Relaxed point defects in AlIrCl6 (C2)

Each is one defect in a periodic cell, named by the atoms that it adds and removes. Nearby atoms may have rearranged, and its site needn't be the most stable one. Unless it was free, the lattice is the bulk crystal's, which may come from another functional.

Cl in place of one Ir atom (Al6Cl37Ir5, charge -1, atomic moments summing to 0.9 μB), loosely relaxed in r2SCAN+rVV10:
48
Lattice="0 -10.309 0 8.932 -5.1545 0.008 -3.8349 0 11.4794" pbc="T T T"
Al 2.764 -5.273 0.031
Ir 2.963 -1.747 0.043
Al 0.033 -10.307 0.138
Ir 5.888 -6.881 0.115
Al 5.947 -10.327 0.206
Cl 0.739 -8.67 1.301
Cl 3.854 -3.442 1.327
Cl 1.009 -1.738 1.345
Cl 3.881 -10.35 1.359
Cl 3.966 -6.736 1.415
Cl 6.99 -5.272 1.376
Cl 1.11 -5.19 1.413
Cl 6.793 -11.833 1.484
Cl 6.7 -8.571 1.519
Cl 6.251 -13.731 4.381
Cl 3.093 -11.888 4.42
Cl 0.102 -10.368 4.403
Cl 6.034 -10.335 4.437
Cl 3.233 -8.585 4.42
Cl 0.128 -6.716 4.384
Cl 6.071 -6.739 4.413
Cl 3.069 -5.207 4.42
Cl 0.283 -3.413 4.4
Ir 1.15 -11.996 5.736
Al -1.813 -10.266 5.697
Al 4.126 -10.275 5.737
Ir -1.815 -6.832 5.699
Ir 4.125 -6.844 5.729
Al 1.144 -5.126 5.71
Cl 5.18 -11.893 7.011
Cl -0.95 -8.577 7.028
Cl -0.759 -5.202 7.02
Cl 5.209 -5.21 7.007
Cl -0.803 -1.573 7.041
Cl 2.218 -10.376 7.067
Cl 4.989 -8.575 7.072
Cl 2.183 -6.723 7.055
Cl 2.009 -3.429 7.062
Cl 4.065 -14.449 9.829
Cl 4.083 -12.257 9.972
Cl -1.708 -6.745 10.043
Cl -1.689 -3.464 10.149
Cl 1.028 -11.86 10.219
Cl -1.969 -10.485 10.186
Cl 3.927 -10.001 10.246
Cl 1.112 -8.595 10.325
Cl 4.025 -6.964 10.312
Cl 1.059 -5.254 10.286

Cl in place of one Ir atom (Al6Cl37Ir5, charge -3, atomic moments summing to 0.8 μB), loosely relaxed in r2SCAN+rVV10:
48
Lattice="0 -10.309 0 8.932 -5.1545 0.008 -3.8349 0 11.4794" pbc="T T T"
Ir 5.901 -6.904 0.023
Al -0.03 -10.2 0.087
Cl 0.687 -6.419 0.085
Cl 3.952 -10.381 1.229
Cl 6.778 -8.669 1.302
Cl 3.909 -6.833 1.267
Cl 4.021 -3.383 1.296
Cl 0.983 -1.761 1.27
Cl 6.833 -11.863 1.37
Cl 6.958 -5.332 1.392
Cl 0.824 -8.97 1.693
Cl 1.454 -4.821 1.92
Cl 6.129 -13.77 4.398
Cl 2.967 -11.886 4.408
Cl -0.042 -10.416 4.421
Cl 5.899 -10.384 4.4
Cl 3.149 -8.582 4.446
Cl 0.023 -6.725 4.368
Cl 0.171 -3.416 4.411
Cl 5.964 -6.774 4.452
Cl 3.027 -5.231 4.488
Ir 7.005 -12.006 5.692
Al 1.059 -5.13 5.701
Al 6.996 -5.144 5.739
Ir 1.032 -1.702 5.747
Al 4.014 -10.306 5.753
Ir 4.037 -6.866 5.798
Cl -0.876 -5.158 6.924
Cl 5.067 -11.919 7.032
Cl 2.094 -10.384 7.043
Cl -1.036 -8.604 6.988
Cl 4.897 -8.633 7.096
Cl 2.064 -6.732 7.08
Cl 5.113 -5.235 7.098
Cl 1.915 -3.445 7.069
Cl -0.908 -1.592 7.074
Cl -1.376 -6.785 9.533
Cl 3.72 -10.31 9.821
Cl 4.249 -13.91 10.15
Cl 1 -11.957 10.1
Cl -1.982 -10.46 10.184
Cl 1.126 -8.61 10.198
Cl 4.034 -6.843 10.247
Cl -1.792 -3.557 10.213
Cl 1.142 -5.156 10.273
Al 2.204 -10.429 11.408
Al -1.182 -5.45 11.386
Ir -0.885 -1.783 11.476

Al in place of one Cl atom (Al7Cl35Ir6, charge +2), loosely relaxed in r2SCAN+rVV10:
48
Lattice="0 -10.309 0 8.932 -5.1545 0.008 -3.8349 0 11.4794" pbc="T T T"
Ir 5.858 -6.889 0.041
Ir 2.742 -1.768 0.272
Cl 6.841 -11.918 1.299
Cl 0.691 -8.618 1.316
Cl 6.688 -8.642 1.349
Cl 3.89 -6.808 1.32
Cl 3.914 -10.373 1.393
Cl 0.975 -5.302 1.36
Cl 7.012 -5.31 1.363
Cl 3.787 -3.539 1.454
Al 1.712 -2.326 2.308
Cl 0.236 -3.138 3.848
Cl 3.002 -12.04 4.122
Cl 6.233 -13.722 4.343
Cl 0.135 -10.259 4.317
Cl 6.004 -10.351 4.392
Cl 0.136 -6.688 4.395
Cl 6.051 -6.707 4.387
Cl 3.031 -5.299 4.429
Cl 3.286 -8.615 4.464
Ir 1.126 -11.986 5.542
Al -1.838 -10.235 5.673
Ir -1.832 -6.835 5.662
Ir 4.173 -6.856 5.781
Al 4.266 -10.115 5.863
Al 1.249 -5.389 5.884
Cl 5.114 -11.931 6.922
Cl -0.765 -5.159 6.926
Cl 1.958 -3.46 6.863
Cl -0.761 -1.558 6.91
Cl 2.247 -10.492 6.958
Cl -0.943 -8.561 6.991
Cl 5.214 -5.184 7.043
Cl 5.104 -8.518 7.172
Cl 2.262 -6.859 7.191
Cl 4.001 -13.638 10.052
Cl -2.035 -6.778 10.122
Cl 0.887 -11.852 10.155
Cl 3.914 -10.338 10.177
Cl 1.109 -8.578 10.179
Cl 0.975 -5.215 10.218
Cl 4.018 -6.79 10.288
Cl -1.886 -3.472 10.332
Cl -2.095 -10.451 10.361
Al 4.837 -15.251 11.328
Al -0.966 -5.257 11.445
Ir 4.94 -11.997 11.459
Al 1.943 -10.324 11.452

Al in place of one Cl atom (Al7Cl35Ir6, charge -2), loosely relaxed in r2SCAN+rVV10:
48
Lattice="0 -10.309 0 8.932 -5.1545 0.008 -3.8349 0 11.4794" pbc="T T T"
Al 2.953 -5.24 0.016
Ir 3.007 -1.795 0.041
Ir 0.139 -6.977 0.064
Ir 5.94 -6.919 0.062
Al 0.008 -10.329 0.164
Cl 7.055 -11.927 1.261
Cl 4.121 -10.486 1.324
Cl 6.834 -8.679 1.327
Cl 1.126 -5.301 1.345
Cl 3.914 -3.538 1.324
Cl 1.021 -1.84 1.326
Cl 3.992 -6.838 1.37
Cl 7.005 -5.338 1.433
Cl 0.821 -9.126 2.1
Al 0.161 -10.255 4.043
Cl 3.14 -11.845 4.324
Cl 5.907 -6.69 4.321
Cl 5.963 -13.546 4.377
Cl 5.989 -10.238 4.421
Cl 3.137 -8.567 4.37
Cl 0.011 -6.671 4.433
Cl 2.947 -5.186 4.428
Cl 0.271 -3.428 4.362
Al 7.007 -15.325 5.539
Ir 1.116 -11.833 5.467
Ir 6.986 -11.915 5.73
Al 4.055 -10.24 5.706
Ir 4.022 -6.823 5.706
Al 1.106 -5.037 5.836
Cl -0.83 -1.482 6.844
Cl 2.129 -10.317 6.925
Cl -1.085 -8.514 7.014
Cl 4.931 -8.546 7.023
Cl 2.074 -6.801 7.04
Cl 5.139 -5.18 6.985
Cl 5.052 -11.831 7.059
Cl -0.862 -5.177 7.061
Cl 1.943 -3.564 7.244
Cl 3.798 -10.192 9.859
Cl 1.052 -11.948 10.139
Cl 1.106 -8.582 10.231
Cl -1.815 -6.833 10.184
Cl 4.073 -6.779 10.248
Cl 1.083 -5.261 10.231
Cl -1.725 -3.506 10.167
Cl 4.31 -13.864 10.309
Cl -1.912 -10.381 10.363
Al 2.238 -10.364 11.369

Al in place of one Cl atom (Al7Cl35Ir6, charge -4), loosely relaxed in r2SCAN+rVV10:
48
Lattice="0 -10.309 0 8.932 -5.1545 0.008 -3.8349 0 11.4794" pbc="T T T"
Ir 0.031 -7.012 0.007
Ir 5.849 -6.932 0.027
Ir 2.919 -1.803 0.007
Al 8.854 -15.423 0.134
Cl 6.964 -11.955 1.23
Cl 4.038 -10.506 1.329
Cl 6.741 -8.686 1.342
Cl 1.028 -5.352 1.305
Cl 3.822 -3.612 1.329
Cl 0.918 -1.872 1.252
Cl 3.9 -6.872 1.35
Cl 6.902 -5.33 1.364
Cl 0.7 -9.187 2.043
Al 0.498 -10.102 4.29
Cl 2.687 -8.93 4.347
Cl 6.124 -13.531 4.365
Cl 5.939 -10.201 4.369
Cl 0.066 -6.597 4.356
Cl 6.047 -6.595 4.377
Cl 3.04 -5.161 4.397
Cl 0.338 -3.419 4.365
Cl 3.258 -12.036 4.46
Ir 1.225 -11.935 5.586
Al -1.767 -10.106 5.63
Al 4.046 -10.237 5.718
Ir 4.101 -6.788 5.674
Ir -1.855 -6.685 5.694
Al 1.238 -5.051 5.799
Cl -0.712 -1.5 6.922
Cl 4.945 -8.55 6.962
Cl -0.823 -8.332 7.035
Cl 2.133 -6.829 6.958
Cl -0.771 -5.073 7.003
Cl 5.184 -11.773 7.083
Cl 2.229 -10.458 7.09
Cl 5.52 -4.95 7.185
Cl 2.093 -3.647 7.285
Cl 3.735 -10.096 9.915
Cl 0.995 -11.947 10.129
Cl -1.807 -3.536 10.124
Cl 4.15 -13.849 10.235
Cl 0.992 -8.611 10.22
Cl -1.908 -6.849 10.157
Cl 3.967 -6.755 10.199
Cl 0.964 -5.279 10.177
Cl -2.029 -10.344 10.311
Al 2.139 -10.358 11.377
Al -0.964 -5.249 11.476

Al in place of one Cl atom (Al7Cl35Ir6, charge +1, atomic moments summing to 0.9 μB), loosely relaxed in r2SCAN+rVV10:
48
Lattice="0 -10.309 0 8.932 -5.1545 0.008 -3.8349 0 11.4794" pbc="T T T"
Ir 2.766 -1.828 0.28
Cl 6.881 -12.023 1.246
Cl 0.731 -8.741 1.281
Cl 6.709 -8.747 1.269
Cl 3.941 -6.888 1.31
Cl 1.006 -5.476 1.323
Cl 7.061 -5.415 1.328
Cl 3.977 -10.444 1.355
Cl 3.783 -3.599 1.47
Al 1.737 -2.261 2.341
Cl 0.169 -3.233 3.43
Cl 2.905 -11.963 4.159
Cl 6.191 -13.637 4.383
Cl 0.053 -10.215 4.357
Cl 0.098 -6.585 4.437
Cl 6.022 -6.623 4.404
Cl 2.983 -5.209 4.449
Cl 5.94 -10.277 4.453
Cl 3.262 -8.533 4.497
Ir 1.036 -11.92 5.632
Al -1.844 -10.169 5.703
Ir -1.87 -6.754 5.705
Ir 4.144 -6.758 5.791
Al 1.211 -5.257 5.922
Al 4.215 -10 5.98
Cl 1.906 -3.388 6.935
Cl 5.099 -11.853 6.977
Cl -0.961 -8.477 7.02
Cl -0.809 -5.08 6.97
Cl 5.162 -5.066 7.04
Cl -0.836 -1.446 7.006
Cl 2.364 -10.25 7.135
Cl 5.17 -8.369 7.177
Cl 2.231 -6.762 7.2
Cl 4.03 -13.761 10.001
Cl 0.948 -11.944 10.096
Cl 3.98 -10.448 10.146
Cl 1.139 -8.656 10.13
Cl -1.973 -6.874 10.101
Cl 4.041 -6.885 10.238
Cl 0.993 -5.267 10.224
Cl -2.056 -10.541 10.319
Cl -1.882 -3.545 10.364
Al 4.88 -5.047 11.283
Ir 4.989 -12.124 11.415
Al 1.983 -10.43 11.382
Ir 2.049 -6.974 11.48
Al -0.948 -5.334 11.458

Al in place of one Cl atom (Al7Cl35Ir6, charge -3, atomic moments summing to 0.9 μB), loosely relaxed in r2SCAN+rVV10:
48
Lattice="0 -10.309 0 8.932 -5.1545 0.008 -3.8349 0 11.4794" pbc="T T T"
Ir 0.058 -7.023 0.008
Ir 2.931 -1.816 0.018
Ir 5.86 -6.929 0.053
Al 8.862 -15.442 0.164
Cl 6.986 -11.957 1.224
Cl 4.046 -10.521 1.326
Cl 6.744 -8.681 1.344
Cl 1.037 -5.348 1.307
Cl 3.824 -3.568 1.307
Cl 0.945 -1.878 1.281
Cl 3.911 -6.849 1.369
Cl 6.92 -5.325 1.393
Cl 0.76 -9.186 2.068
Al 0.444 -10.111 4.23
Cl 6.103 -13.518 4.347
Cl 2.848 -8.84 4.346
Cl 6 -6.63 4.338
Cl 3.245 -11.997 4.429
Cl 5.985 -10.219 4.391
Cl 0.063 -6.614 4.384
Cl 3.009 -5.147 4.411
Cl 0.32 -3.405 4.37
Ir 1.214 -11.891 5.552
Al -1.795 -10.121 5.572
Al 4.063 -10.248 5.718
Ir 4.074 -6.777 5.698
Ir -1.871 -6.707 5.704
Al 1.198 -5.029 5.815
Cl -0.739 -1.47 6.887
Cl 2.217 -10.413 7.05
Cl 4.953 -8.546 6.975
Cl -0.901 -8.377 7.026
Cl 2.113 -6.799 7.002
Cl -0.799 -5.103 7.022
Cl 5.161 -11.792 7.079
Cl 5.4 -5.008 7.069
Cl 2.035 -3.601 7.28
Cl 3.734 -10.12 9.89
Cl 0.991 -11.955 10.127
Cl -1.887 -6.857 10.149
Cl -1.796 -3.529 10.137
Cl 4.212 -13.877 10.234
Cl 1.008 -8.598 10.244
Cl 3.988 -6.776 10.236
Cl 0.999 -5.281 10.21
Cl -1.987 -10.387 10.355
Al 2.164 -10.368 11.371
Al -0.966 -5.269 11.475

Ir in place of one Cl atom (Al6Cl35Ir7, charge +2, atomic moments summing to 1.9 μB), loosely relaxed in r2SCAN+rVV10:
48
Lattice="0 -10.309 0 8.932 -5.1545 0.008 -3.8349 0 11.4794" pbc="T T T"
Al 5.707 -10.25 0.06
Ir 5.881 -6.808 0.206
Ir 2.552 -1.585 0.157
Cl 0.866 -5.013 1.243
Cl 6.826 -11.824 1.344
Ir 0.348 -1.429 1.318
Cl 3.726 -10.304 1.426
Cl 0.869 -8.227 1.409
Cl 3.866 -6.593 1.363
Cl 3.509 -3.292 1.42
Cl 6.532 -8.617 1.546
Cl 7.016 -5.273 1.574
Cl 0.728 -10.846 3.478
Cl 0.377 -3.69 4.223
Cl 6.365 -13.924 4.414
Cl 3.403 -12.202 4.389
Cl 3.38 -8.716 4.359
Cl 0.193 -6.937 4.432
Cl 6.061 -6.812 4.413
Cl 6.17 -10.494 4.453
Cl 3.102 -5.363 4.467
Ir 1.297 -1.883 5.368
Al 4.246 -10.442 5.708
Ir -1.748 -7.014 5.742
Al 1.185 -5.301 5.736
Ir 4.136 -7.007 5.772
Al 6.875 -5.248 5.887
Cl -0.697 -1.694 6.694
Cl 2.213 -10.525 6.766
Cl -0.868 -8.8 6.996
Cl -0.719 -5.348 7.034
Cl 1.941 -3.466 6.99
Cl 5.237 -12.04 7.079
Cl 5.014 -8.747 7.09
Cl 2.2 -6.895 7.096
Cl 5.094 -5.366 7.194
Cl -1.976 -10.177 10.13
Cl -2.059 -6.543 10.131
Cl -1.847 -3.288 10.132
Cl 3.998 -13.634 10.208
Cl 3.765 -10.274 10.166
Cl 0.84 -11.795 10.252
Cl 1.09 -8.446 10.305
Cl 1.068 -5.113 10.329
Cl 4.232 -6.97 10.728
Ir 4.921 -11.811 11.474
Al -3.67 -9.728 11.469
Al -0.973 -5.018 11.471

Ir in place of one Cl atom (Al6Cl35Ir7, charge -2), loosely relaxed in r2SCAN+rVV10:
48
Lattice="0 -10.309 0 8.932 -5.1545 0.008 -3.8349 0 11.4794" pbc="T T T"
Ir 5.854 -6.967 0.057
Al 2.872 -5.249 0.099
Ir 2.869 -1.821 0.131
Ir 8.853 -12.145 0.172
Al 8.84 -5.234 0.209
Cl 6.744 -8.72 1.346
Cl 6.861 -11.981 1.392
Cl 3.995 -10.464 1.35
Cl 3.909 -6.885 1.378
Cl 0.992 -5.328 1.44
Cl 3.776 -3.572 1.417
Cl 6.912 -5.388 1.457
Cl 0.95 -1.567 1.654
Cl 0.662 -8.775 1.79
Ir 0.255 -10.409 3.629
Cl 6.145 -13.582 4.328
Cl 3.185 -11.871 4.344
Cl 5.992 -6.695 4.302
Cl 0.294 -3.445 4.348
Cl 6.044 -10.238 4.416
Cl 3.212 -8.528 4.356
Cl 0.113 -6.664 4.436
Cl 3.05 -5.145 4.424
Al -1.525 -10.21 5.253
Ir 1.143 -11.893 5.49
Al 4.094 -10.214 5.672
Ir -1.857 -6.769 5.694
Ir 4.125 -6.785 5.698
Al 1.169 -5.029 5.793
Cl -0.799 -1.482 6.802
Cl 2.149 -10.279 6.875
Cl -0.952 -8.546 6.907
Cl 5.224 -5.161 6.946
Cl 5.122 -11.827 7.021
Cl 4.984 -8.533 7.023
Cl 2.179 -6.709 7.054
Cl -0.792 -5.177 7.058
Cl 1.987 -3.439 7.143
Cl 1.039 -11.997 10.149
Cl 3.948 -10.466 10.175
Cl 1.153 -8.706 10.153
Cl 0.951 -5.315 10.243
Cl -1.968 -6.907 10.307
Cl 4.029 -6.855 10.316
Cl -1.874 -3.552 10.294
Cl 4.135 -13.89 10.356
Cl -2.039 -10.441 10.373
Al 2.046 -10.421 11.448

Ir in place of one Cl atom (Al6Cl35Ir7, charge -4, atomic moments summing to 1.8 μB), loosely relaxed in r2SCAN+rVV10:
48
Lattice="0 -10.309 0 8.932 -5.1545 0.008 -3.8349 0 11.4794" pbc="T T T"
Ir 5.854 -6.868 0.047
Al 2.928 -5.207 0.032
Ir -0.003 -6.87 0.065
Ir 2.934 -1.782 0.06
Al -0.059 -0.015 0.242
Cl 6.929 -11.865 1.301
Cl 4.025 -10.442 1.312
Cl 6.728 -8.661 1.289
Cl 1.041 -5.204 1.349
Cl 3.896 -6.804 1.355
Cl 3.858 -3.523 1.353
Cl 1.048 -1.68 1.524
Cl 7.131 -5.271 1.682
Cl 0.827 -8.835 1.797
Ir 0.183 -10.513 3.686
Cl 3.107 -11.912 4.328
Cl 5.837 -10.127 4.264
Cl 6.153 -13.662 4.441
Cl 3.083 -8.512 4.412
Cl 5.953 -6.672 4.406
Cl 0.24 -3.521 4.373
Cl 0.119 -6.711 4.479
Cl 3.017 -5.16 4.491
Al -1.457 -10.205 5.377
Ir 1.092 -11.982 5.525
Al 4.097 -10.258 5.628
Ir -1.852 -6.806 5.759
Ir 4.064 -6.816 5.773
Al 1.104 -5.109 5.84
Cl -0.852 -1.679 6.837
Cl 2.133 -10.37 6.874
Cl 5.074 -11.834 7.014
Cl -0.9 -8.853 7.1
Cl 4.924 -8.585 7.052
Cl 2.102 -6.797 7.112
Cl -0.811 -5.197 7.107
Cl 5.118 -5.247 7.121
Cl 1.99 -3.529 7.169
Cl 3.877 -10.3 9.997
Cl 1.033 -8.787 10.027
Cl 1.06 -12.02 10.139
Cl -1.91 -6.801 10.195
Cl 0.984 -5.218 10.209
Cl -1.827 -3.495 10.204
Cl 4.21 -13.832 10.35
Cl -2.014 -10.406 10.346
Cl 4.046 -6.731 10.33
Al 2.073 -10.297 11.33

Ir in place of one Cl atom (Al6Cl35Ir7, charge +1, atomic moments summing to 0.9 μB), loosely relaxed in r2SCAN+rVV10:
48
Lattice="0 -10.309 0 8.932 -5.1545 0.008 -3.8349 0 11.4794" pbc="T T T"
Ir 8.769 -11.815 0.031
Al 0.429 -9.748 0.035
Al 5.677 -10.274 0.069
Ir 2.564 -1.53 0.09
Ir 5.856 -6.823 0.202
Cl 0.85 -4.976 1.241
Cl 3.828 -6.572 1.348
Ir 0.197 -1.388 1.343
Cl 6.836 -11.843 1.375
Cl 3.728 -10.271 1.392
Cl 3.475 -3.25 1.398
Cl 6.495 -8.641 1.537
Cl 0.95 -8.176 1.454
Cl 6.966 -5.349 1.632
Cl 0.649 -10.808 3.541
Cl 0.38 -3.682 4.229
Cl 6.357 -13.924 4.407
Cl 3.378 -12.167 4.36
Cl 6.161 -10.487 4.443
Cl 3.373 -8.709 4.35
Cl 0.191 -6.922 4.43
Cl 6.054 -6.834 4.415
Cl 3.107 -5.356 4.466
Ir 1.296 -1.883 5.392
Al 4.225 -10.439 5.688
Ir -1.758 -7.004 5.728
Al 1.188 -5.28 5.736
Ir 4.129 -7.01 5.768
Al 6.885 -5.264 5.86
Cl -0.7 -1.698 6.702
Cl 2.212 -10.517 6.773
Cl -0.865 -8.8 6.957
Cl -0.725 -5.353 7.03
Cl 1.955 -3.487 7.006
Cl 5.221 -12.047 7.058
Cl 5.005 -8.752 7.081
Cl 2.194 -6.89 7.091
Cl 5.105 -5.373 7.181
Cl -1.886 -10.159 10.01
Cl -2.057 -6.544 10.149
Cl -1.884 -3.294 10.118
Cl 3.757 -10.323 10.18
Cl 4.087 -13.716 10.326
Cl 0.882 -11.85 10.262
Cl 1.104 -8.467 10.269
Cl 1.08 -5.105 10.327
Cl 4.204 -7.014 10.747
Al -0.981 -4.959 11.458

Ir in place of one Cl atom (Al6Cl35Ir7, charge -1, atomic moments summing to 1 μB), loosely relaxed in r2SCAN+rVV10:
48
Lattice="0 -10.309 0 8.932 -5.1545 0.008 -3.8349 0 11.4794" pbc="T T T"
Al 5.908 -10.406 0.01
Ir 8.884 -12.141 0.133
Ir 5.899 -6.964 0.058
Al 8.863 -5.254 0.11
Al 2.909 -5.247 0.068
Ir 2.918 -1.803 0.065
Cl 3.996 -10.455 1.335
Cl 6.9 -11.983 1.383
Cl 6.779 -8.706 1.359
Cl 3.95 -6.868 1.37
Cl 1.017 -5.32 1.4
Cl 6.936 -5.338 1.407
Cl 3.805 -3.549 1.373
Cl 1.008 -1.664 1.471
Cl 0.675 -8.771 1.644
Ir 0.143 -10.372 3.825
Cl 3.119 -11.853 4.35
Cl 5.977 -6.705 4.339
Cl 6.138 -13.592 4.354
Cl 6.014 -10.257 4.425
Cl 3.193 -8.535 4.371
Cl 0.093 -6.668 4.447
Cl 3.027 -5.157 4.429
Cl 0.257 -3.429 4.382
Al -1.654 -10.218 5.429
Ir 1.097 -11.879 5.541
Al 4.071 -10.223 5.694
Ir -1.873 -6.767 5.718
Ir 4.093 -6.802 5.711
Al 1.149 -5.034 5.809
Cl 2.128 -10.287 6.93
Cl -0.821 -1.51 6.893
Cl 5.098 -11.834 7.031
Cl -0.978 -8.526 6.972
Cl 4.955 -8.542 7.046
Cl 5.213 -5.171 6.953
Cl 2.152 -6.716 7.067
Cl -0.81 -5.168 7.074
Cl 1.995 -3.438 7.139
Cl 1.032 -11.989 10.176
Cl 3.977 -10.505 10.199
Cl 1.203 -8.682 10.182
Cl 0.993 -5.331 10.227
Cl -1.806 -3.547 10.23
Cl 4.166 -13.876 10.29
Cl -1.999 -10.444 10.291
Cl -1.941 -6.89 10.27
Cl 4.036 -6.864 10.26
